Relaxed surfaces of VPd2 (Immm)

Miller indices refer to the conventional cell with roughly a = 2.8 Å, b = 8.2 Å, c = 3.8 Å. A slab's termination, or an adsorbate's site, needn't be the most stable one. Unless it was free, the lattice is the bulk crystal's, which may come from another functional.

A (101) slab (12 Pd and 6 V atoms), relaxed in r2SCAN:
18
Lattice="4.6807 0 0 -2.3403 4.1415 0 0 0 25.7231" pbc="T T F"
V 4.605 0 7.341
Pd 2.276 1.357 7.29
Pd -0.064 2.784 7.29
V 1.608 0 9.482
Pd -0.731 1.355 9.529
Pd 1.609 2.787 9.529
V 3.2 0 11.726
Pd 0.86 1.349 11.752
Pd -1.48 2.793 11.752
V 0.117 0 13.997
Pd 2.457 1.349 13.971
Pd 0.116 2.793 13.971
V 1.71 0 16.241
Pd -0.633 1.355 16.195
Pd 1.708 2.787 16.195
V 3.393 0 18.383
Pd 1.041 1.357 18.433
Pd -1.299 2.784 18.433

A (010) slab (12 Pd and 6 V atoms), relaxed in r2SCAN:
18
Lattice="4.7046 0 0 -1.474 4.4425 0 0 0 25.548" pbc="T T F"
Pd 0 0 7.276
Pd 1.615 2.221 7.276
V 2.352 0 8.655
V -0.737 2.221 8.655
Pd 0 0 9.986
Pd 1.615 2.221 9.986
Pd 2.352 0 11.434
Pd -0.737 2.221 11.434
V 0 0 12.774
V 1.615 2.221 12.774
Pd 2.352 0 14.114
Pd -0.737 2.221 14.114
Pd 0 0 15.562
Pd 1.615 2.221 15.562
V 2.352 0 16.893
V -0.737 2.221 16.893
Pd 0 0 18.272
Pd 1.615 2.221 18.272

A (031) slab (20 Pd and 10 V atoms), relaxed in r2SCAN:
30
Lattice="5.493 0 0 -1.4039 7.0517 0 0 0 23.5441" pbc="T T F"
Pd 1.342 5.397 7.224
Pd 4.089 5.397 7.224
Pd 1.372 0.755 7.274
Pd 4.118 0.755 7.274
V -0.016 3.089 7.45
V 2.731 3.089 7.45
V -1.394 7.025 9.444
V 1.353 7.025 9.444
Pd -0.016 4.706 9.54
Pd 2.73 4.706 9.54
Pd 1.368 2.284 9.595
Pd 4.115 2.284 9.595
Pd -0.021 6.315 11.676
Pd 2.726 6.315 11.676
V 1.363 3.972 11.772
V 4.109 3.972 11.772
Pd 0 1.629 11.868
Pd 2.747 1.629 11.868
Pd 1.358 5.66 13.949
Pd 4.104 5.66 13.949
Pd -0.004 3.238 14.004
Pd 2.742 3.238 14.004
V 1.373 0.919 14.1
V 4.12 0.919 14.1
V -0.005 4.855 16.094
V 2.742 4.855 16.094
Pd 0.012 0.138 16.27
Pd 2.758 0.138 16.27
Pd 1.384 2.548 16.32
Pd 4.13 2.548 16.32

A (051) slab (28 Pd and 14 V atoms), relaxed in r2SCAN:
42
Lattice="5.493 0 0 1.3221 10.3748 0 0 0 24.6345" pbc="T T F"
Pd 1.335 8.03 7.383
Pd 4.081 8.03 7.383
V 2.693 10.327 7.923
V 5.44 10.327 7.923
Pd 2.729 2.335 8.145
Pd 5.475 2.335 8.145
Pd 1.359 4.751 8.625
Pd 4.106 4.751 8.625
V 2.715 6.97 9.381
V 5.462 6.97 9.381
Pd 1.326 9.182 9.932
Pd 4.072 9.182 9.932
Pd 1.371 1.186 10.271
Pd 4.117 1.186 10.271
V 2.738 3.479 10.564
V 5.484 3.479 10.564
Pd 1.346 5.677 11.234
Pd 4.092 5.677 11.234
Pd 2.709 7.977 11.99
Pd 5.456 7.977 11.99
V 0 0 12.317
V 2.746 0 12.317
Pd 1.359 2.398 12.644
Pd 4.106 2.398 12.644
Pd 2.723 4.698 13.401
Pd 5.469 4.698 13.401
V 1.331 6.896 14.071
V 4.077 6.896 14.071
Pd 2.698 9.189 14.364
Pd 5.444 9.189 14.364
Pd 2.743 1.193 14.703
Pd 5.489 1.193 14.703
V 1.353 3.405 15.254
V 4.1 3.405 15.254
Pd 2.709 5.624 16.01
Pd 5.456 5.624 16.01
Pd 1.34 8.039 16.489
Pd 4.086 8.039 16.489
V 1.375 0.047 16.712
V 4.122 0.047 16.712
Pd 2.734 2.345 17.251
Pd 5.481 2.345 17.251
